Relaxed structures: Pm-3m SrTiO3(100) on F-43m AlP(100)

2 cells of SrTiO3(100) on 2 of AlP(100), with [01-1] along [001]; the film is strained by −1.0% and −1.0% in the plane and +0.8% along its normal. The learned potential PET-MAD placed the film on the substrate, for up to three pairs of terminations. DFT then relaxed up to 6 Å on each side of the interface, with the rest of the substrate held and the rest of the film rigid, and the same atoms of each slab alone.

The interface (14 Al, 30 O, 14 P, 10 Sr and 10 Ti atoms), relaxed in r2SCAN+rVV10:
78
Lattice="3.8633 3.8633 0 -3.8633 3.8633 0 0 0 50.4" pbc="T T F"
P -1.929 3.616 6.912
P 1.932 4.116 6.913
Al -1.928 5.798 6.94
Al -3.862 3.863 8.32
Al 0 3.86 8.323
P 0.017 1.929 9.713
P -0.017 5.794 9.711
Al -1.929 5.796 11.088
Al 1.932 5.794 11.063
P -1.932 3.863 12.44
P 1.932 3.863 12.44
Al 0 0 13.806
Al 0 3.863 13.806
P 0 1.932 15.172
P 0 5.795 15.172
Al -1.932 1.932 16.538
Al 1.932 1.932 16.538
P -1.932 3.863 17.904
P 1.932 3.863 17.904
Al 0 3.882 19.274
Al 0 7.694 19.266
P -0.002 1.917 20.587
P -0.002 5.795 20.682
Al -1.871 1.931 22.01
Al 1.867 1.931 22.01
P -1.942 3.86 23.36
P 1.93 3.86 23.36
Al -0.007 4.609 24.645
O -1.367 5.448 25.703
O 1.351 5.448 25.702
Ti -2.094 3.378 25.812
Ti 2.077 3.378 25.811
O -0.007 3.236 25.865
O -0.008 0.04 25.993
O -1.941 3.496 27.802
O 1.926 3.497 27.802
Sr -0.009 1.608 27.872
Sr -0.009 5.372 27.906
Ti -1.948 3.488 29.775
Ti 1.929 3.488 29.775
O -0.008 3.581 29.793
O -2.031 5.423 29.77
O 2.017 5.423 29.771
O -0.008 7.256 29.793
Sr -0.008 1.561 31.739
O -1.94 3.493 31.739
O 1.923 3.493 31.739
Sr -0.008 5.424 31.739
Ti -1.94 3.493 33.706
O -0.008 3.493 33.706
Ti 1.923 3.493 33.706
O -1.94 5.424 33.706
O 1.923 5.424 33.706
O -0.008 7.356 33.706
Sr -0.008 1.561 35.673
O -1.94 3.493 35.673
O 1.923 3.493 35.673
Sr -0.008 5.424 35.673
Ti -1.94 3.493 37.64
O -0.008 3.493 37.64
Ti 1.923 3.493 37.64
O -1.94 5.424 37.64
O 1.923 5.424 37.64
O -0.008 7.356 37.64
Sr -0.006 1.562 39.549
Sr -0.006 5.425 39.549
O -1.94 3.491 39.587
O 1.923 3.491 39.587
Ti -1.939 3.493 41.606
O -0.008 3.49 41.563
Ti 1.924 3.493 41.606
O -1.94 5.423 41.564
O 1.923 5.423 41.564
O -0.008 7.354 41.563
Sr -0.006 1.562 43.328
Sr -0.006 5.425 43.328
O -1.942 3.49 43.522
O 1.922 3.49 43.522

The strained slab of Pm-3m SrTiO3(100) alone (30 O, 10 Sr and 10 Ti atoms), relaxed in r2SCAN+rVV10:
50
Lattice="3.8633 3.8633 0 -3.8633 3.8633 0 0 0 30.72" pbc="T T F"
O 0.018 3.468 6.54
O -1.925 5.387 6.54
O 1.965 5.387 6.542
O 0.018 7.304 6.539
Ti -1.976 3.509 6.629
Ti 1.888 3.509 6.629
Sr -0.022 1.555 8.367
Sr -0.02 5.419 8.367
O -1.934 3.474 8.481
O 1.928 3.472 8.481
O -0.007 3.292 10.448
O -1.752 5.408 10.449
O 1.743 5.407 10.447
O -0.007 7.523 10.447
Ti -1.95 3.486 10.462
Ti 1.912 3.483 10.462
Sr -0.011 1.547 12.403
O -1.943 3.479 12.403
O 1.92 3.479 12.403
Sr -0.011 5.41 12.403
Ti -1.943 3.479 14.37
O -0.011 3.479 14.37
Ti 1.92 3.479 14.37
O -1.943 5.411 14.37
O 1.92 5.41 14.37
O -0.011 7.342 14.37
Sr -0.011 1.547 16.337
O -1.943 3.479 16.337
O 1.92 3.479 16.337
Sr -0.011 5.41 16.337
Ti -1.943 3.479 18.303
O -0.011 3.479 18.303
Ti 1.92 3.479 18.303
O -1.943 5.411 18.303
O 1.92 5.41 18.303
O -0.011 7.342 18.303
Sr -0.009 1.548 20.212
Sr -0.01 5.411 20.212
O -1.944 3.478 20.25
O 1.92 3.478 20.25
O -0.012 3.477 22.226
O -1.944 5.409 22.227
O 1.92 5.409 22.227
O -0.012 7.34 22.226
Ti -1.943 3.479 22.27
Ti 1.921 3.479 22.27
Sr -0.009 1.548 23.991
Sr -0.009 5.412 23.991
O -1.945 3.476 24.185
O 1.919 3.476 24.185

The interface (14 Al, 30 O, 14 P, 10 Sr and 10 Ti atoms), relaxed in r2SCAN+rVV10:
78
Lattice="3.8633 3.8633 0 -3.8633 3.8633 0 0 0 50.4" pbc="T T F"
P -1.929 3.616 6.779
P 1.932 4.116 6.779
Al -1.928 5.798 6.807
Al -3.862 3.863 8.187
Al 0 3.86 8.189
P 0.017 1.929 9.58
P -0.017 5.794 9.577
Al 1.932 5.794 10.93
Al -1.929 5.796 10.954
P -1.932 3.863 12.307
P 1.932 3.863 12.307
Al 0 0 13.672
Al 0 3.863 13.672
P 0 1.932 15.038
P 0 5.795 15.038
Al -1.932 1.932 16.404
Al 1.932 1.932 16.404
P -1.932 3.863 17.77
P 1.932 3.863 17.77
Al 0 0.009 19.14
Al 0 3.856 19.137
P 0.001 1.935 20.519
P 0 5.795 20.489
Al -1.91 5.786 21.876
Al 1.911 5.785 21.873
P -2.118 3.86 23.278
P 2.123 3.862 23.275
Al 0.003 3.684 24.031
O 0.007 3.514 25.795
Sr -1.953 5.479 26.07
Sr 1.933 5.494 26.06
O -0.012 7.266 26.101
O -0.163 1.593 27.902
O -1.905 3.677 27.947
Ti -0.007 7.379 27.886
O 1.908 3.333 27.979
Ti 0 3.524 28.035
O 0.18 5.401 27.98
O -0.01 3.478 29.925
Sr -1.93 5.434 29.965
Sr 1.936 5.434 29.961
O 0.006 7.368 29.965
O 0.001 1.565 31.904
O -1.931 3.496 31.904
Ti 0.001 3.496 31.904
O 1.933 3.496 31.904
O 0.001 5.428 31.904
Ti 0.001 7.36 31.904
O 0.001 3.496 33.871
Sr -1.931 5.428 33.871
Sr 1.933 5.428 33.871
O 0.001 7.36 33.871
O 0.001 1.565 35.838
O -1.931 3.496 35.838
Ti 0.001 3.496 35.838
O 1.933 3.496 35.838
O 0.001 5.428 35.838
Ti 0.001 7.36 35.838
O 0.001 3.496 37.805
Sr -1.931 5.428 37.805
Sr 1.933 5.428 37.805
O 0.001 7.36 37.805
Ti -0.014 3.502 39.738
Ti -0.014 7.366 39.738
O 0.013 1.561 39.756
O -1.923 3.491 39.757
O 1.941 3.491 39.757
O 0.013 5.424 39.756
O 0.01 3.493 41.717
O 0.01 7.357 41.717
Sr -1.944 5.431 41.812
Sr 1.919 5.431 41.812
Ti -0.038 3.505 43.565
Ti -0.038 7.368 43.565
O 0.037 1.557 43.663
O -1.896 3.489 43.663
O 1.967 3.489 43.663
O 0.037 5.42 43.663

The strained slab of Pm-3m SrTiO3(100) alone (30 O, 10 Sr and 10 Ti atoms), relaxed in r2SCAN+rVV10:
50
Lattice="3.8633 3.8633 0 -3.8633 3.8633 0 0 0 30.72" pbc="T T F"
O 0.003 3.499 6.533
O 0.003 7.361 6.533
Sr -1.931 5.43 6.719
Sr 1.933 5.43 6.719
O -0.123 1.566 8.498
O 1.934 3.372 8.497
Ti 0.001 3.499 8.455
O -1.929 3.624 8.498
O 0.129 5.43 8.498
Ti 0.001 7.362 8.455
O 0.002 3.498 10.466
Sr -1.93 5.43 10.509
Sr 1.934 5.43 10.509
O 0.003 7.362 10.466
O 0.002 1.567 12.422
O -1.929 3.499 12.422
Ti 0.002 3.498 12.422
O 1.934 3.498 12.422
O 0.002 5.43 12.422
Ti 0.002 7.362 12.422
O 0.002 3.498 14.389
Sr -1.929 5.43 14.389
Sr 1.934 5.43 14.389
O 0.002 7.362 14.389
O 0.002 1.567 16.356
O -1.929 3.499 16.356
Ti 0.002 3.498 16.356
O 1.934 3.498 16.356
O 0.002 5.43 16.356
Ti 0.002 7.362 16.356
O 0.002 3.498 18.323
Sr -1.929 5.43 18.323
Sr 1.934 5.43 18.323
O 0.002 7.362 18.323
O 0.014 1.563 20.273
O -1.921 3.493 20.274
Ti -0.012 3.504 20.255
O 1.942 3.493 20.274
O 0.014 5.426 20.273
Ti -0.012 7.368 20.255
O 0.011 3.495 22.234
O 0.012 7.359 22.234
Sr -1.942 5.433 22.33
Sr 1.921 5.433 22.33
Ti -0.036 3.507 24.083
Ti -0.036 7.37 24.083
O 0.038 1.559 24.18
O -1.895 3.491 24.181
O 1.968 3.491 24.181
O 0.038 5.422 24.18
